Relaxed structures from a DFT study of Sn on W's site in free-standing monolayer 2H-WS2

They can include metastable forms and reference structures, such as a clean host or a free molecule. Learned potentials proposed many of the starting structures, and made any amorphous part.

A slab (S162SnW80, charge +1, net moment 3 μB), relaxed in r2SCAN+rVV10:
243
Lattice="28.5298 0 0 -14.2649 24.7075 0 0 0 19" pbc="T T F"
S 6.361 1.836 7.937
S 9.524 1.834 7.934
S 12.684 1.833 7.936
S 15.845 1.833 7.936
S 19.006 1.833 7.936
S 22.171 1.835 7.936
S 0 1.985 7.928
S 4.771 4.589 7.936
S 7.936 4.581 7.937
S 11.101 4.579 7.935
S 14.265 4.578 7.935
S 17.429 4.579 7.935
S 20.595 4.581 7.937
S 23.76 4.589 7.936
S -1.602 4.653 7.919
S 1.604 4.653 7.92
S 6.351 7.33 7.934
S 9.516 7.324 7.935
S 12.682 7.322 7.935
S 15.848 7.322 7.935
S 19.014 7.324 7.935
S 22.181 7.331 7.936
S -3.183 7.351 7.935
S 0.001 7.358 7.937
S 3.184 7.35 7.935
S -4.761 10.079 7.935
S -1.588 10.084 7.935
S 1.587 10.085 7.933
S 4.761 10.079 7.935
S 7.929 10.069 7.936
S 11.097 10.065 7.935
S 14.265 10.064 7.935
S 17.433 10.065 7.935
S 20.601 10.069 7.936
S -6.34 12.811 7.935
S -3.17 12.817 7.935
S 0 12.819 7.935
S 3.17 12.817 7.935
S 6.34 12.811 7.935
S 9.51 12.806 7.936
S 12.68 12.804 7.935
S 15.85 12.804 7.935
S 19.02 12.806 7.936
S -7.917 15.545 7.935
S 7.917 15.545 7.935
S 11.09 15.544 7.936
S 14.265 15.544 7.937
S 17.438 15.543 7.934
S -4.75 15.553 7.935
S -1.583 15.558 7.935
S 1.583 15.558 7.935
S 4.75 15.553 7.935
S -9.49 18.275 7.936
S -6.324 18.29 7.933
S -3.163 18.298 7.935
S 0 18.3 7.935
S 3.163 18.298 7.935
S 6.326 18.29 7.935
S 9.491 18.275 7.936
S 12.676 18.281 7.937
S 15.855 18.281 7.937
S -11.036 20.993 7.92
S -7.891 21.028 7.938
S -4.737 21.039 7.934
S -1.58 21.044 7.935
S 1.58 21.044 7.935
S 4.738 21.041 7.935
S 7.892 21.028 7.938
S 11.037 20.993 7.921
S -12.544 23.714 7.929
S 12.546 23.715 7.928
S -9.433 23.768 7.92
S -6.307 23.788 7.936
S -3.156 23.791 7.935
S 0 23.792 7.935
S 3.156 23.791 7.935
S 6.308 23.788 7.936
S 9.434 23.768 7.921
S 3.181 1.835 7.956
S 25.351 1.835 7.956
S 14.266 21.036 7.956
Sn 0.002 -0.001 9.5
W 9.532 0.003 9.5
W 12.686 0.002 9.499
W 15.844 0.002 9.499
W 18.998 0.001 9.499
W 7.942 2.749 9.499
W 11.103 2.749 9.499
W 14.265 2.749 9.499
W 17.427 2.749 9.499
W 20.589 2.749 9.499
W 4.777 2.757 9.5
W 23.754 2.757 9.499
W -1.626 2.872 9.5
W 1.628 2.87 9.5
W -3.185 5.525 9.499
W 0.001 5.532 9.499
W 3.187 5.524 9.499
W 6.352 5.502 9.499
W 9.519 5.495 9.499
W 12.683 5.493 9.499
W 15.847 5.493 9.499
W 19.011 5.496 9.499
W 22.179 5.503 9.499
W 7.932 8.241 9.499
W 11.099 8.237 9.499
W 14.265 8.236 9.499
W 17.431 8.237 9.499
W 20.597 8.241 9.499
W -4.767 8.254 9.499
W -1.592 8.262 9.499
W 1.593 8.262 9.499
W 4.769 8.252 9.499
W -6.345 10.986 9.499
W -3.174 10.992 9.499
W 0 10.994 9.499
W 3.174 10.992 9.499
W 6.345 10.986 9.499
W 9.513 10.979 9.499
W 12.681 10.977 9.499
W 15.849 10.977 9.499
W 19.017 10.979 9.499
W -7.923 13.72 9.499
W -4.755 13.727 9.499
W -1.585 13.731 9.499
W 1.585 13.731 9.499
W 4.755 13.727 9.499
W 7.923 13.72 9.499
W 11.094 13.718 9.499
W 14.265 13.716 9.499
W 17.435 13.718 9.499
W -6.333 16.463 9.499
W -3.166 16.47 9.499
W 0 16.472 9.499
W 3.166 16.47 9.499
W 6.333 16.463 9.499
W 9.5 16.452 9.499
W 12.676 16.455 9.499
W 15.855 16.455 9.499
W 19.028 16.451 9.499
W -11.072 19.186 9.5
W -7.905 19.197 9.499
W -4.744 19.211 9.499
W -1.581 19.215 9.499
W 1.581 19.215 9.499
W 4.744 19.211 9.499
W 7.906 19.197 9.5
W 11.074 19.185 9.5
W 14.266 19.192 9.5
W -12.591 21.862 9.501
W -9.473 21.941 9.5
W 9.474 21.941 9.5
W 12.593 21.863 9.502
W -6.313 21.955 9.5
W -3.159 21.96 9.499
W 0 21.962 9.499
W 3.159 21.96 9.499
W 6.314 21.955 9.5
W -10.964 24.681 9.501
W -7.886 24.703 9.5
W 7.888 24.703 9.5
W 10.965 24.68 9.501
S 3.181 1.836 11.045
S 25.351 1.836 11.044
S 14.265 21.035 11.046
S 6.361 1.836 11.063
S 9.524 1.834 11.065
S 12.684 1.833 11.063
S 15.845 1.833 11.063
S 19.006 1.833 11.063
S 22.17 1.836 11.062
S 0 1.985 11.073
S 4.771 4.59 11.062
S 7.936 4.582 11.061
S 11.101 4.579 11.063
S 14.265 4.578 11.063
S 17.429 4.579 11.063
S 20.595 4.582 11.061
S 23.76 4.59 11.062
S -1.602 4.654 11.08
S 1.604 4.653 11.079
S 6.351 7.33 11.065
S 9.516 7.324 11.063
S 12.682 7.322 11.063
S 15.848 7.322 11.063
S 19.014 7.324 11.063
S 22.181 7.331 11.063
S -3.183 7.351 11.063
S 0.001 7.358 11.061
S 3.184 7.351 11.063
S -4.761 10.079 11.064
S -1.588 10.084 11.063
S 1.587 10.085 11.065
S 4.761 10.079 11.064
S 7.929 10.069 11.063
S 11.097 10.065 11.063
S 14.265 10.064 11.063
S 17.433 10.065 11.063
S 20.601 10.069 11.063
S -6.34 12.811 11.064
S -3.17 12.817 11.064
S 0 12.819 11.064
S 3.17 12.817 11.064
S 6.34 12.811 11.064
S 9.51 12.806 11.063
S 12.68 12.804 11.063
S 15.85 12.804 11.063
S 19.02 12.806 11.063
S -7.917 15.545 11.064
S 7.917 15.545 11.064
S 11.09 15.544 11.063
S 14.265 15.544 11.061
S 17.438 15.543 11.065
S -4.75 15.553 11.064
S -1.583 15.558 11.064
S 1.583 15.558 11.064
S 4.75 15.553 11.064
S -9.49 18.275 11.063
S -6.324 18.29 11.065
S -3.163 18.298 11.064
S 0 18.3 11.064
S 3.163 18.298 11.064
S 6.326 18.29 11.063
S 9.491 18.274 11.063
S 12.676 18.28 11.063
S 15.856 18.281 11.063
S -11.035 20.992 11.081
S -7.891 21.027 11.062
S -4.737 21.039 11.066
S -1.58 21.044 11.064
S 1.58 21.044 11.064
S 4.738 21.041 11.063
S 7.892 21.027 11.062
S 11.037 20.992 11.08
S -12.544 23.714 11.073
S 12.547 23.716 11.074
S -9.432 23.768 11.081
S -6.306 23.788 11.064
S -3.156 23.791 11.064
S 0 23.792 11.064
S 3.156 23.791 11.064
S 6.308 23.788 11.064
S 9.433 23.768 11.081

A slab (S72SnW35, net moment 2 μB), relaxed in rev-vdW-DF2:
108
Lattice="19.0394 0 0 -9.5197 16.4886 0 0 0 19" pbc="T T F"
S 3.193 1.843 7.928
S 6.359 1.835 7.924
S 9.52 1.835 7.922
S 12.686 1.836 7.925
S 15.867 1.831 7.944
S -0.018 1.996 7.909
S 1.601 4.632 7.915
S 4.769 4.59 7.924
S 7.937 4.582 7.924
S 11.105 4.582 7.925
S 14.273 4.589 7.923
S -1.602 4.658 7.906
S -3.176 7.347 7.921
S 3.177 7.341 7.92
S 6.349 7.328 7.922
S 9.52 7.326 7.925
S 12.693 7.328 7.922
S 0.003 7.354 7.922
S -4.745 10.065 7.921
S -1.58 10.08 7.919
S 1.584 10.079 7.92
S 4.749 10.064 7.921
S 7.934 10.068 7.925
S 11.111 10.067 7.923
S -6.287 12.772 7.906
S -3.15 12.814 7.922
S 0 12.821 7.92
S 3.151 12.812 7.923
S 6.292 12.778 7.904
S 9.519 12.826 7.945
S -7.8 15.475 7.909
S 4.693 15.549 7.904
S 7.794 15.492 7.916
S -4.708 15.559 7.915
S -1.574 15.57 7.92
S 1.57 15.57 7.921
Sn 0.031 0.018 9.503
W 3.271 0.009 9.501
W 9.518 0.002 9.5
W 11.102 2.749 9.5
W 1.643 2.828 9.5
W 4.777 2.758 9.5
W 7.94 2.751 9.5
W 14.271 2.758 9.5
W -1.617 2.872 9.5
W -3.183 5.526 9.5
W -0.001 5.532 9.5
W 3.181 5.521 9.5
W 6.352 5.501 9.5
W 9.521 5.497 9.5
W 12.691 5.501 9.5
W -4.76 8.245 9.5
W 4.761 8.242 9.5
W 7.932 8.24 9.5
W 11.109 8.24 9.5
W -1.585 8.259 9.5
W 1.591 8.256 9.5
W -6.326 10.969 9.5
W -3.16 10.986 9.5
W 0.002 10.994 9.5
W 3.164 10.984 9.5
W 6.329 10.973 9.5
W 9.524 10.98 9.5
W 7.847 13.645 9.5
W -7.84 13.652 9.501
W -4.729 13.721 9.5
W -1.575 13.738 9.5
W 1.575 13.737 9.5
W 4.731 13.724 9.5
W -3.148 16.483 9.5
W 3.148 16.483 9.5
W 6.221 16.462 9.5
S 3.193 1.844 11.072
S 6.359 1.835 11.076
S 9.521 1.835 11.078
S 12.686 1.836 11.075
S 15.867 1.831 11.055
S -0.017 1.999 11.094
S 1.601 4.632 11.085
S 4.769 4.59 11.076
S 7.937 4.582 11.077
S 11.105 4.582 11.076
S 14.273 4.589 11.077
S -1.602 4.658 11.094
S -3.176 7.347 11.079
S 3.177 7.341 11.08
S 6.349 7.328 11.078
S 9.52 7.326 11.076
S 12.693 7.328 11.078
S 0.003 7.354 11.078
S -4.745 10.065 11.079
S -1.58 10.08 11.081
S 1.584 10.079 11.08
S 4.749 10.064 11.079
S 7.933 10.068 11.076
S 11.11 10.067 11.078
S -6.286 12.772 11.095
S -3.149 12.814 11.079
S 0.001 12.821 11.08
S 3.151 12.812 11.077
S 6.292 12.778 11.096
S 9.518 12.826 11.056
S -7.798 15.474 11.094
S 4.692 15.549 11.096
S 7.793 15.491 11.085
S -4.708 15.559 11.086
S -1.574 15.57 11.08
S 1.57 15.57 11.079

A slab (S162SnW80, net moment 2 μB), relaxed in r2SCAN+rVV10:
243
Lattice="28.5298 0 0 -14.2649 24.7075 0 0 0 19" pbc="T T F"
S 3.2 1.848 7.939
S 6.363 1.834 7.939
S 9.523 1.832 7.936
S 12.685 1.832 7.936
S 15.846 1.832 7.936
S 19.008 1.832 7.936
S 22.174 1.834 7.938
S -0.016 1.985 7.92
S 1.603 4.63 7.93
S 4.77 4.593 7.939
S 7.936 4.581 7.937
S 11.101 4.578 7.936
S 14.266 4.578 7.936
S 17.431 4.578 7.936
S 20.597 4.58 7.938
S 23.764 4.588 7.937
S -1.601 4.658 7.921
S 3.18 7.347 7.935
S 6.348 7.331 7.936
S 9.515 7.324 7.936
S 12.682 7.322 7.936
S 15.849 7.322 7.936
S 19.016 7.324 7.936
S 22.183 7.33 7.936
S -3.18 7.353 7.936
S 0.004 7.357 7.937
S -4.759 10.079 7.935
S -1.585 10.085 7.934
S 1.588 10.085 7.935
S 4.759 10.078 7.936
S 7.928 10.069 7.936
S 11.097 10.066 7.936
S 14.265 10.065 7.936
S 17.434 10.065 7.936
S 20.602 10.069 7.936
S -6.338 12.812 7.935
S -3.169 12.818 7.936
S 0 12.82 7.935
S 3.17 12.818 7.935
S 6.339 12.811 7.935
S 9.509 12.808 7.936
S 12.68 12.806 7.936
S 15.85 12.807 7.936
S 19.021 12.808 7.936
S -7.915 15.547 7.935
S 7.916 15.545 7.935
S 11.091 15.546 7.936
S 14.265 15.548 7.938
S 17.439 15.546 7.937
S -4.749 15.554 7.936
S -1.583 15.558 7.935
S 1.583 15.557 7.935
S 4.749 15.553 7.935
S -9.488 18.277 7.937
S -6.325 18.292 7.936
S -3.162 18.298 7.935
S 0 18.3 7.935
S 3.162 18.297 7.935
S 6.323 18.289 7.935
S 9.488 18.276 7.936
S 12.676 18.286 7.938
S 15.855 18.286 7.937
S -11.031 20.992 7.922
S -7.892 21.033 7.937
S -4.737 21.041 7.935
S -1.58 21.044 7.935
S 1.579 21.043 7.935
S 4.735 21.039 7.935
S 7.888 21.026 7.937
S 11.032 20.994 7.918
S -12.554 23.701 7.92
S 12.55 23.717 7.936
S -9.454 23.781 7.93
S -6.312 23.788 7.935
S -3.158 23.79 7.936
S -0.001 23.791 7.935
S 3.156 23.79 7.935
S 6.306 23.787 7.936
S 9.432 23.765 7.919
S 25.358 1.83 7.96
S 14.264 21.046 7.96
Sn 0.052 0.03 9.503
W 3.27 0.019 9.5
W 9.529 0 9.5
W 12.685 0.001 9.5
W 15.843 0.001 9.5
W 18.998 0.001 9.5
W 11.104 2.748 9.5
W 14.266 2.748 9.5
W 17.428 2.748 9.5
W 20.591 2.747 9.5
W 1.651 2.822 9.5
W 4.778 2.759 9.5
W 7.942 2.75 9.5
W 23.759 2.756 9.499
W -1.613 2.874 9.5
W -3.184 5.528 9.5
W 0.001 5.533 9.5
W 3.181 5.525 9.5
W 6.353 5.503 9.5
W 9.518 5.495 9.5
W 12.683 5.493 9.5
W 15.848 5.493 9.5
W 19.014 5.495 9.5
W 22.182 5.501 9.5
W 7.932 8.242 9.5
W 11.099 8.237 9.5
W 14.266 8.236 9.5
W 17.433 8.237 9.5
W 20.6 8.24 9.5
W -4.766 8.254 9.5
W -1.588 8.262 9.5
W 1.593 8.261 9.5
W 4.764 8.252 9.5
W -6.343 10.986 9.5
W -3.172 10.992 9.5
W 0.001 10.995 9.5
W 3.174 10.992 9.5
W 6.344 10.985 9.5
W 9.512 10.98 9.5
W 12.681 10.979 9.5
W 15.85 10.979 9.5
W 19.018 10.98 9.5
W -7.922 13.721 9.5
W -4.753 13.727 9.5
W -1.584 13.731 9.5
W 1.585 13.731 9.5
W 4.754 13.727 9.5
W 7.922 13.72 9.5
W 11.094 13.719 9.5
W 14.265 13.719 9.5
W 17.436 13.72 9.5
W -9.499 16.453 9.5
W -6.331 16.465 9.5
W -3.165 16.47 9.5
W 0 16.472 9.5
W 3.165 16.469 9.5
W 6.331 16.463 9.5
W 9.5 16.452 9.5
W 12.675 16.459 9.5
W 15.855 16.46 9.5
W -11.07 19.186 9.5
W -7.904 19.201 9.5
W -4.743 19.211 9.5
W -1.581 19.215 9.5
W 1.58 19.214 9.5
W 4.742 19.209 9.5
W 7.903 19.196 9.499
W 11.069 19.187 9.5
W 14.266 19.198 9.5
W -12.582 21.874 9.5
W -9.473 21.942 9.5
W 9.469 21.938 9.499
W 12.583 21.866 9.5
W -6.314 21.957 9.5
W -3.158 21.96 9.5
W 0 21.961 9.5
W 3.157 21.959 9.5
W 6.311 21.953 9.499
W -7.89 24.7 9.5
W 7.887 24.7 9.499
W 10.964 24.673 9.499
S 25.358 1.83 11.039
S 14.264 21.046 11.039
S 3.2 1.848 11.061
S 6.363 1.834 11.061
S 9.523 1.832 11.063
S 12.685 1.832 11.063
S 15.846 1.832 11.063
S 19.008 1.832 11.063
S 22.174 1.834 11.061
S -0.016 1.987 11.081
S 1.603 4.63 11.069
S 4.77 4.593 11.061
S 7.935 4.581 11.062
S 11.101 4.578 11.063
S 14.266 4.578 11.063
S 17.431 4.578 11.063
S 20.597 4.58 11.061
S 23.764 4.588 11.063
S -1.601 4.659 11.078
S 3.18 7.347 11.064
S 6.348 7.331 11.063
S 9.515 7.324 11.063
S 12.682 7.322 11.063
S 15.849 7.322 11.063
S 19.016 7.324 11.063
S 22.183 7.33 11.064
S -3.18 7.352 11.063
S 0.004 7.357 11.062
S -4.759 10.079 11.064
S -1.585 10.085 11.065
S 1.588 10.085 11.064
S 4.759 10.078 11.064
S 7.928 10.069 11.063
S 11.097 10.066 11.063
S 14.265 10.065 11.063
S 17.434 10.065 11.063
S 20.602 10.069 11.063
S -6.338 12.812 11.064
S -3.169 12.818 11.064
S 0 12.82 11.064
S 3.17 12.818 11.064
S 6.339 12.811 11.064
S 9.509 12.808 11.063
S 12.68 12.806 11.063
S 15.85 12.807 11.063
S 19.021 12.808 11.063
S -7.915 15.547 11.064
S 7.916 15.545 11.064
S 11.091 15.546 11.063
S 14.265 15.548 11.061
S 17.439 15.546 11.063
S -4.749 15.554 11.064
S -1.583 15.558 11.064
S 1.583 15.557 11.064
S 4.749 15.553 11.064
S -9.487 18.277 11.063
S -6.325 18.292 11.063
S -3.162 18.298 11.064
S 0 18.3 11.064
S 3.162 18.297 11.064
S 6.323 18.289 11.065
S 9.488 18.276 11.063
S 12.675 18.287 11.061
S 15.855 18.286 11.063
S -11.03 20.992 11.079
S -7.892 21.033 11.062
S -4.737 21.041 11.064
S -1.58 21.044 11.064
S 1.579 21.043 11.064
S 4.735 21.039 11.065
S 7.888 21.026 11.062
S 11.032 20.994 11.081
S -12.552 23.7 11.082
S 12.548 23.716 11.064
S -9.454 23.781 11.07
S -6.312 23.788 11.065
S -3.158 23.79 11.064
S -0.001 23.791 11.064
S 3.156 23.79 11.064
S 6.306 23.787 11.063
S 9.432 23.765 11.08

A slab (S72SnW35, charge -1, net moment 1 μB), relaxed in rev-vdW-DF2:
108
Lattice="19.0394 0 0 -9.5197 16.4886 0 0 0 19" pbc="T T F"
S 3.182 1.836 7.937
S 6.357 1.832 7.924
S 9.521 1.831 7.924
S 12.685 1.832 7.925
S 15.859 1.836 7.939
S 0 1.992 7.911
S -1.599 4.641 7.911
S 1.6 4.641 7.91
S 4.767 4.587 7.924
S 7.936 4.58 7.925
S 11.106 4.58 7.925
S 14.275 4.587 7.925
S -3.175 7.343 7.921
S 3.177 7.343 7.921
S 6.348 7.328 7.923
S 9.521 7.326 7.925
S 12.694 7.327 7.924
S 0.001 7.352 7.923
S -4.747 10.066 7.921
S -1.581 10.078 7.92
S 1.583 10.079 7.92
S 4.749 10.066 7.921
S 7.93 10.067 7.925
S 11.111 10.067 7.924
S -6.298 12.782 7.91
S -3.15 12.811 7.922
S 0.002 12.818 7.92
S 3.154 12.812 7.923
S 6.301 12.782 7.911
S 9.521 12.815 7.938
S -7.794 15.492 7.91
S 7.795 15.493 7.911
S -4.699 15.552 7.91
S -1.571 15.566 7.921
S 1.573 15.566 7.921
S 4.701 15.553 7.911
Sn 0.001 0 9.5
W 7.939 2.748 9.499
W 11.103 2.748 9.5
W -1.631 2.847 9.501
W 1.633 2.847 9.5
W 4.773 2.754 9.499
W 14.269 2.754 9.501
W -3.177 5.524 9.5
W 0.001 5.531 9.5
W 3.179 5.523 9.5
W 6.35 5.5 9.499
W 9.521 5.496 9.5
W 12.691 5.5 9.5
W -4.758 8.245 9.5
W 4.76 8.245 9.5
W 7.932 8.239 9.5
W 11.109 8.239 9.5
W -1.587 8.257 9.5
W 1.589 8.257 9.5
W -6.324 10.974 9.5
W -3.161 10.984 9.5
W 0.001 10.992 9.5
W 3.164 10.985 9.5
W 6.326 10.974 9.5
W 9.521 10.978 9.5
W -7.868 13.652 9.5
W -4.728 13.722 9.499
W -1.574 13.734 9.5
W 1.576 13.734 9.5
W 4.731 13.723 9.501
W 7.871 13.651 9.5
W -6.236 16.477 9.499
W -3.146 16.478 9.499
W 0.001 16.486 9.5
W 3.148 16.479 9.501
W 6.239 16.478 9.501
S 3.183 1.836 11.061
S 6.357 1.832 11.074
S 9.521 1.832 11.076
S 12.684 1.833 11.076
S 15.859 1.836 11.063
S 0.001 1.992 11.09
S -1.599 4.642 11.09
S 1.601 4.641 11.089
S 4.767 4.587 11.075
S 7.936 4.58 11.074
S 11.106 4.581 11.075
S 14.275 4.587 11.076
S -3.175 7.344 11.079
S 3.177 7.343 11.079
S 6.348 7.327 11.076
S 9.521 7.326 11.074
S 12.694 7.328 11.076
S 0.001 7.352 11.078
S -4.747 10.066 11.079
S -1.581 10.078 11.08
S 1.583 10.078 11.08
S 4.749 10.066 11.079
S 7.931 10.067 11.075
S 11.111 10.067 11.075
S -6.298 12.782 11.089
S -3.151 12.811 11.077
S 0.001 12.818 11.08
S 3.153 12.812 11.078
S 6.301 12.782 11.09
S 9.521 12.815 11.062
S -7.794 15.492 11.089
S 7.796 15.492 11.09
S -4.699 15.552 11.089
S -1.571 15.566 11.079
S 1.573 15.566 11.079
S 4.701 15.552 11.09

A slab (S162SnW80, charge -1, net moment 1 μB), relaxed in r2SCAN+rVV10:
243
Lattice="28.5298 0 0 -14.2649 24.7075 0 0 0 19" pbc="T T F"
S 3.19 1.843 7.949
S 6.358 1.833 7.939
S 9.521 1.83 7.938
S 12.685 1.83 7.937
S 15.848 1.83 7.937
S 19.013 1.829 7.938
S 22.181 1.829 7.94
S 0.007 1.987 7.932
S 1.604 4.649 7.926
S 4.767 4.595 7.939
S 7.933 4.58 7.938
S 11.1 4.577 7.938
S 14.267 4.576 7.938
S 17.434 4.576 7.938
S 20.603 4.577 7.939
S 23.771 4.584 7.94
S -1.594 4.651 7.925
S 6.347 7.332 7.937
S 9.515 7.323 7.938
S 12.683 7.321 7.938
S 15.851 7.32 7.938
S 19.02 7.321 7.938
S 22.187 7.327 7.938
S -3.177 7.351 7.937
S 0.003 7.363 7.937
S 3.181 7.356 7.935
S -4.757 10.079 7.936
S -1.586 10.087 7.936
S 1.586 10.09 7.935
S 4.759 10.082 7.936
S 7.928 10.07 7.937
S 11.097 10.065 7.937
S 14.267 10.064 7.938
S 17.436 10.064 7.938
S 20.605 10.067 7.937
S -6.338 12.813 7.936
S -3.169 12.819 7.936
S -0.001 12.822 7.936
S 3.168 12.82 7.936
S 6.337 12.813 7.936
S 9.508 12.807 7.937
S 12.68 12.806 7.938
S 15.851 12.806 7.938
S 19.022 12.807 7.937
S -7.916 15.548 7.937
S 7.914 15.545 7.936
S 11.088 15.545 7.938
S 14.265 15.547 7.938
S 17.44 15.547 7.938
S -4.75 15.555 7.936
S -1.584 15.559 7.936
S 1.581 15.559 7.936
S 4.747 15.554 7.936
S -9.491 18.282 7.936
S -6.326 18.292 7.936
S -3.164 18.298 7.936
S -0.002 18.3 7.936
S 3.16 18.297 7.936
S 6.322 18.288 7.936
S 9.485 18.276 7.935
S 12.669 18.283 7.939
S 15.856 18.285 7.94
S -11.051 21.005 7.926
S -7.898 21.031 7.939
S -4.74 21.04 7.936
S -1.581 21.043 7.936
S 1.578 21.043 7.936
S 4.736 21.037 7.936
S 7.89 21.024 7.937
S 11.042 20.994 7.927
S 14.264 21.023 7.949
S -12.561 23.724 7.921
S 12.549 23.708 7.932
S -9.452 23.775 7.926
S -6.313 23.786 7.936
S -3.158 23.789 7.937
S 0 23.79 7.936
S 3.158 23.788 7.936
S 6.311 23.783 7.937
S 9.44 23.763 7.926
S 25.364 1.828 7.959
W 3.278 0.002 9.5
W 9.528 -0.002 9.5
W 12.686 -0.001 9.5
W 15.845 -0.002 9.5
W 7.94 2.749 9.5
W 11.103 2.746 9.5
W 14.267 2.746 9.5
W 17.432 2.745 9.5
W 20.597 2.744 9.5
W 23.767 2.75 9.501
W 1.642 2.849 9.5
W 4.773 2.759 9.5
W -1.613 2.86 9.501
W -3.177 5.527 9.501
W 0.004 5.541 9.501
W 3.181 5.535 9.5
W 6.351 5.503 9.5
W 9.517 5.494 9.5
W 12.684 5.491 9.5
W 15.851 5.49 9.5
W 19.018 5.492 9.5
W 22.187 5.498 9.5
W 7.931 8.242 9.5
W 11.099 8.236 9.5
W 14.267 8.235 9.5
W 17.435 8.235 9.5
W 20.603 8.239 9.5
W -4.761 8.253 9.5
W -1.588 8.266 9.5
W 1.592 8.268 9.5
W 4.764 8.257 9.5
W -6.341 10.986 9.5
W -3.171 10.994 9.5
W 0 10.998 9.5
W 3.173 10.996 9.5
W 6.343 10.988 9.5
W 9.512 10.98 9.5
W 12.681 10.978 9.5
W 15.851 10.977 9.5
W 19.021 10.979 9.5
W -7.921 13.722 9.5
W -4.753 13.728 9.5
W -1.585 13.733 9.5
W 1.584 13.733 9.5
W 4.752 13.728 9.5
W 7.921 13.721 9.5
W 11.093 13.718 9.5
W 14.265 13.719 9.5
W 17.438 13.719 9.5
W -9.5 16.457 9.5
W -6.331 16.465 9.5
W -3.166 16.471 9.5
W -0.001 16.473 9.5
W 3.163 16.47 9.5
W 6.328 16.462 9.5
W 9.497 16.453 9.5
W 12.674 16.456 9.5
W 15.854 16.457 9.5
W -11.069 19.194 9.5
W -7.906 19.2 9.5
W -4.744 19.211 9.5
W -1.582 19.214 9.5
W 1.579 19.214 9.5
W 4.74 19.208 9.5
W 7.901 19.195 9.5
W 11.062 19.185 9.5
W 14.262 19.194 9.5
W -12.628 21.868 9.5
W -9.479 21.944 9.5
W 6.313 21.949 9.501
W 9.469 21.933 9.501
W 12.619 21.862 9.501
W -6.316 21.954 9.5
W -3.16 21.958 9.5
W -0.001 21.96 9.5
W 3.158 21.957 9.5
Sn -14.246 24.698 9.501
W -7.892 24.696 9.5
W 4.737 24.704 9.5
W 7.891 24.695 9.501
W 10.982 24.674 9.501
S 25.364 1.828 11.044
S 3.191 1.843 11.051
S 6.358 1.833 11.06
S 9.521 1.83 11.063
S 12.685 1.83 11.063
S 15.848 1.83 11.063
S 19.013 1.829 11.063
S 22.18 1.829 11.062
S 0.008 1.987 11.07
S 1.605 4.649 11.074
S 4.767 4.594 11.061
S 7.933 4.58 11.062
S 11.1 4.577 11.063
S 14.267 4.576 11.063
S 17.434 4.576 11.063
S 20.602 4.577 11.061
S 23.771 4.584 11.062
S -1.594 4.651 11.076
S 6.347 7.332 11.063
S 9.515 7.323 11.063
S 12.683 7.321 11.063
S 15.851 7.32 11.063
S 19.02 7.321 11.063
S 22.187 7.327 11.063
S -3.177 7.351 11.064
S 0.003 7.363 11.064
S 3.181 7.355 11.065
S -4.757 10.079 11.064
S -1.586 10.087 11.065
S 1.586 10.09 11.066
S 4.759 10.082 11.065
S 7.928 10.07 11.064
S 11.097 10.065 11.063
S 14.267 10.064 11.063
S 17.436 10.064 11.063
S 20.605 10.067 11.063
S -6.338 12.813 11.064
S -3.169 12.819 11.064
S -0.001 12.822 11.065
S 3.168 12.82 11.065
S 6.337 12.813 11.064
S 9.508 12.807 11.064
S 12.68 12.806 11.063
S 15.851 12.806 11.063
S 19.022 12.807 11.063
S -7.916 15.548 11.064
S 7.914 15.545 11.065
S 11.088 15.545 11.063
S 14.265 15.547 11.062
S 17.44 15.547 11.063
S -4.75 15.555 11.064
S -1.584 15.559 11.065
S 1.581 15.559 11.065
S 4.747 15.554 11.065
S -9.491 18.282 11.064
S -6.326 18.292 11.065
S -3.164 18.298 11.064
S -0.002 18.3 11.065
S 3.16 18.297 11.065
S 6.322 18.288 11.064
S 9.485 18.275 11.065
S 12.67 18.282 11.061
S 15.856 18.285 11.06
S -11.051 21.005 11.073
S -7.898 21.031 11.061
S -4.74 21.04 11.065
S -1.581 21.043 11.064
S 1.578 21.043 11.064
S 4.736 21.037 11.065
S 7.89 21.023 11.064
S 11.042 20.994 11.075
S 14.264 21.023 11.052
S -12.56 23.724 11.079
S 12.549 23.708 11.07
S -9.451 23.775 11.073
S -6.313 23.786 11.064
S -3.158 23.789 11.064
S 0 23.79 11.064
S 3.158 23.788 11.064
S 6.311 23.783 11.064
S 9.44 23.762 11.077
